Relaxed point defects in CaCrTeO6 (P-31c)

Each is one defect in a periodic cell, named by the atoms that it adds and removes. Nearby atoms may have rearranged, and its site needn't be the most stable one. Unless it was free, the lattice is the bulk crystal's, which may come from another functional.

One interstitial He atom (Ca8Cr8HeO48Te8), relaxed in r2SCAN with the lattice free:
73
Lattice="10.1907 -0.032 -0.0232 5.0672 8.7605 -0.0356 17.8246 -4.4718 10.1255" pbc="T T T"
Ca 10.216 -0.043 0.02
He 10.189 2.905 -0.014
Ca 7.618 4.374 -0.03
Ca 12.781 4.372 -0.016
O 6.727 2.733 1.432
O 6.652 6.061 1.449
O 9.219 7.135 1.403
O 7.004 -0.01 1.463
O 12.079 -0.018 1.502
O 9.317 1.546 1.544
O 4.125 1.678 1.483
O 14.641 4.327 1.459
O 9.48 4.382 1.511
O 11.798 5.954 1.466
O 14.267 7.07 1.465
O 11.756 2.738 1.556
Te 7.679 1.46 2.486
Cr 15.296 2.786 2.504
Te 10.18 5.877 2.462
Cr 17.795 7.186 2.481
Cr 12.781 7.309 2.523
Te 12.721 1.4 2.613
Cr 10.25 2.956 2.612
Te 15.246 5.757 2.57
O 18.746 6.039 3.549
O 21.304 7.099 3.529
O 8.247 -0.062 3.617
O 13.414 -0.07 3.593
O 16.236 1.619 3.556
O 13.703 2.696 3.618
O 18.783 2.679 3.592
O 15.971 4.306 3.563
O 10.766 4.371 3.63
O 13.662 5.939 3.61
O 16.188 7.084 3.573
O 11.164 1.615 3.698
Ca 15.271 -0.051 5.042
Ca 12.734 4.307 5.033
Ca 10.226 -0.054 5.075
Ca 17.829 4.325 5.066
O 16.879 -2.851 6.438
O 17.191 -0.072 6.432
O 14.307 -1.733 6.511
O 19.451 -1.721 6.455
O 22.27 -0.079 6.529
O 14.346 1.581 6.5
O 19.413 1.59 6.526
O 21.977 2.634 6.53
O 16.92 2.684 6.519
O 19.738 4.304 6.526
O 24.857 4.285 6.484
O 11.777 -2.819 6.565
Te 17.835 -1.553 7.434
Cr 15.247 -2.898 7.548
Cr 20.321 -3.078 7.569
Te 22.865 -1.542 7.614
Cr 17.923 1.351 7.554
Cr 22.921 1.448 7.566
Te 25.536 2.765 7.561
Te 20.376 2.896 7.659
O 26.42 -1.756 8.539
O 18.803 -2.85 8.576
O 23.866 -2.819 8.645
O 18.479 -0.062 8.567
O 23.571 -0.08 8.627
O 26.448 1.46 8.599
O 23.882 2.595 8.634
O 26.087 4.244 8.642
O 21.07 4.366 8.634
O 21.279 -1.726 8.658
O 21.314 1.569 8.672
O 28.973 2.658 8.658
Ca 22.935 -4.463 10.109

One O vacancy (Ca8Cr8O47Te8), relaxed in r2SCAN:
71
Lattice="-10.1043 0.1047 -0.0507 -4.9615 -8.8038 0.0499 -2.5212 4.3681 10.0316" pbc="T T T"
Ca -5.025 -8.716 0.051
O -11.059 -1.576 1.343
O -13.57 -5.988 1.439
O -5.662 -4.4 1.444
O -10.681 -4.346 1.399
O -3.426 -2.788 1.442
O -8.448 -2.734 1.4
O -6.009 -1.627 1.391
O -3.177 0.024 1.406
O -8.229 0.078 1.401
O -5.924 -7.156 1.506
O -10.989 -7.096 1.476
O -8.493 -6.025 1.454
Te -10.044 -2.87 2.424
Te -12.573 -7.274 2.534
Te -7.51 -7.336 2.542
Cr -9.98 -5.795 2.511
Te -5.019 -2.93 2.487
Cr -7.48 -1.378 2.468
Cr -2.434 -1.434 2.461
Cr -4.936 -5.832 2.562
O -11.615 -2.652 3.492
O -9.123 -1.581 3.483
O -4.076 -1.631 3.522
O -1.892 -0.051 3.544
O -6.947 0.011 3.542
O -9.094 -7.151 3.598
O -14.131 -7.082 3.632
O -11.636 -5.964 3.568
O -6.576 -6.042 3.59
O -9.468 -4.373 3.563
O -4.364 -4.427 3.592
O -6.592 -2.743 3.555
Ca -12.447 -4.166 4.889
Ca -7.529 -4.446 5.02
Ca -10.072 -0.02 5.016
Ca -5.034 -0.033 5.012
O -13.285 -0.006 6.343
O -15.685 -4.432 6.364
O -8.523 -2.866 6.413
O -13.445 -2.794 6.429
O -5.945 -1.668 6.436
O -11 -1.644 6.416
O -10.983 1.689 6.398
O -3.551 2.741 6.418
O -10.733 -4.402 6.504
O -8.183 -0.066 6.502
O -6.179 1.672 6.454
Te -7.557 -1.622 7.45
Cr -12.706 1.475 7.444
Cr -10.156 -2.977 7.536
Cr -15.08 -2.893 7.457
Te -12.601 -1.406 7.451
Te -5.067 2.929 7.551
Te -10.316 3.012 7.569
Cr -7.428 1.259 7.686
O -9.097 1.745 8.331
O -14.369 -4.404 8.524
O -14.157 -1.578 8.546
O -11.922 0.027 8.517
O -4.243 1.523 8.536
O -9.418 -4.418 8.646
O -6.63 -2.866 8.558
O -11.615 -2.718 8.584
O -9.119 -1.684 8.558
O -6.879 -0.088 8.623
O -11.804 2.835 8.638
O -6.689 2.774 8.585
Ca -12.544 -4.354 10.046
Ca -10.091 -0.054 9.973
Ca -15.035 0.013 10.003

One interstitial H atom (Ca8Cr8HO48Te8, net moment 1 μB), relaxed in r2SCAN with the lattice free:
73
Lattice="10.1929 -0.0348 -0.0197 5.066 8.815 -0.0071 17.8338 -4.4751 10.0002" pbc="T T T"
Ca 7.652 4.372 0.008
O 14.308 7.126 1.345
O 12.073 -0.021 1.414
O 11.776 2.737 1.409
O 14.621 4.346 1.381
O 6.709 6.005 1.414
O 11.733 6.063 1.42
O 9.162 7.121 1.444
O 7.014 -0.022 1.485
O 4.192 1.599 1.461
O 9.207 1.695 1.489
O 6.673 2.727 1.523
O 9.496 4.361 1.492
Te 12.762 1.456 2.423
Te 15.275 5.843 2.369
Cr 10.198 2.822 2.543
Cr 15.347 2.918 2.505
Cr 12.695 7.227 2.464
Cr 17.868 7.337 2.466
Te 7.628 1.39 2.624
Te 10.134 5.807 2.557
O 13.322 -0.079 3.54
O 11.135 1.624 3.549
O 13.678 2.706 3.536
O 15.836 4.345 3.542
O 13.663 6.055 3.494
O 16.225 7.073 3.486
O 21.282 7.097 3.537
O 8.349 -0.087 3.574
O 16.221 1.559 3.616
O 10.849 4.35 3.562
O 18.752 5.992 3.585
O 18.783 2.64 3.697
Ca 10.295 -0.219 4.972
Ca 15.24 -0.074 4.986
Ca 22.917 4.342 4.982
Ca 17.739 4.442 5.034
H 19.194 2.05 5.39
O 19.431 1.604 6.243
O 16.885 -2.842 6.429
O 19.408 -1.721 6.37
O 17.065 -0.073 6.408
O 22.313 -0.109 6.386
O 14.265 1.645 6.435
O 21.97 2.739 6.423
O 16.822 2.779 6.438
O 19.703 4.37 6.444
O 24.827 4.381 6.441
O 11.751 -2.799 6.466
O 14.325 -1.736 6.465
Te 17.827 -1.499 7.412
Cr 20.292 -3.043 7.505
Cr 15.27 -2.9 7.512
Te 22.863 -1.556 7.516
Cr 17.771 1.413 7.473
Cr 22.97 1.378 7.461
Te 25.479 2.875 7.546
Te 20.412 2.95 7.513
O 18.805 -2.81 8.534
O 26.423 -1.784 8.543
O 18.498 -0.09 8.501
O 23.538 -0.016 8.539
O 21.281 1.544 8.459
O 23.847 2.739 8.542
O 29.006 2.679 8.49
O 23.854 -2.787 8.597
O 21.278 -1.689 8.552
O 26.368 1.516 8.553
O 26.105 4.342 8.594
O 21.017 4.396 8.577
Ca 17.836 -4.459 9.997
Ca 20.335 -0.049 9.95
Ca 28.049 4.314 9.957

One Te vacancy (Ca8Cr8O48Te7, net moment 2 μB), relaxed in r2SCAN:
71
Lattice="-10.1043 0.1047 -0.0507 -4.9615 -8.8038 0.0499 -2.5212 4.3681 10.0316" pbc="T T T"
Ca -7.555 -4.377 0.065
O -10.877 -7.054 1.425
O -8.478 -5.998 1.445
O -13.687 -5.865 1.425
O -8.518 -2.753 1.433
O -11.083 -1.667 1.416
O -8.238 -0.147 1.382
O -3.149 0.032 1.416
O -5.852 -7.163 1.534
O -10.767 -4.473 1.506
O -5.707 -4.413 1.459
O -3.507 -2.75 1.468
O -6.074 -1.586 1.473
Te -7.558 -7.239 2.506
Cr -10.367 -6.014 2.52
Te -10.022 -2.969 2.534
Te -5.119 -2.984 2.521
Cr -2.461 -1.449 2.52
Cr -7.58 -1.12 2.462
Cr -4.735 -6.048 2.58
O -9.232 -7.131 3.534
O -9.103 -1.53 3.506
O -14.326 -7.001 3.608
O -6.618 -6.043 3.607
O -11.522 -5.936 3.616
O -4.386 -4.511 3.569
O -9.408 -4.386 3.594
O -6.65 -2.778 3.583
O -11.625 -2.68 3.575
O -4.109 -1.706 3.574
O -6.935 -0.16 3.565
O -1.999 -0.005 3.574
Ca -7.544 -4.398 4.976
Ca -12.62 -4.265 5.032
Ca -5.01 -0.072 5.026
Ca -10.192 0.015 5.013
O -8.194 0.028 6.424
O -13.219 0.086 6.439
O -5.992 1.618 6.424
O -3.474 2.732 6.423
O -8.534 2.81 6.397
O -10.671 -4.356 6.458
O -15.697 -4.294 6.463
O -8.487 -2.772 6.49
O -13.537 -2.698 6.505
O -5.962 -1.661 6.499
O -11.034 -1.601 6.473
O -11.037 1.682 6.451
Cr -10.13 -2.964 7.537
Cr -15.185 -2.907 7.548
Te -7.556 -1.478 7.536
Cr -7.646 1.431 7.474
Cr -12.686 1.499 7.487
Te -5.06 2.924 7.462
Te -10.101 2.99 7.485
Te -12.6 -1.413 7.561
O -11.7 2.832 8.522
O -6.641 2.755 8.518
O -14.435 -4.366 8.623
O -9.4 -4.429 8.601
O -6.57 -2.784 8.647
O -11.607 -2.741 8.612
O -14.195 -1.57 8.6
O -9.139 -1.642 8.584
O -6.919 -0.006 8.574
O -11.973 0.056 8.602
O -4.073 1.637 8.583
O -9.104 1.682 8.557
Ca -5.066 0.021 10.046
Ca -7.541 4.332 9.991
Ca -2.617 4.296 10.009
